Relaxed point defects in CdTe (F-43m)

Each is one defect in a periodic cell, named by the atoms that it adds and removes. Nearby atoms may have rearranged, and its site needn't be the most stable one. Unless it was free, the lattice is the bulk crystal's, which may come from another functional.

One interstitial H atom (Cd4HTe4, net moment 1 μB), relaxed in r2SCAN+rVV10 with the lattice free:
9
Lattice="0.0873 0.0876 -6.5219 6.5199 -0.088 -0.0873 0.088 -6.5197 0.0876" pbc="T T T"
Cd 6.574 -0.038 -6.492
Te 4.851 -1.761 -5.052
Te 1.759 -4.853 -4.69
Cd 6.574 -3.2 -3.329
Cd 3.411 -0.038 -3.329
Te 5.126 -4.941 -1.624
Te 1.671 -1.487 -1.624
H 1.995 -4.618 -1.298
Cd 3.085 -3.528 -0.209
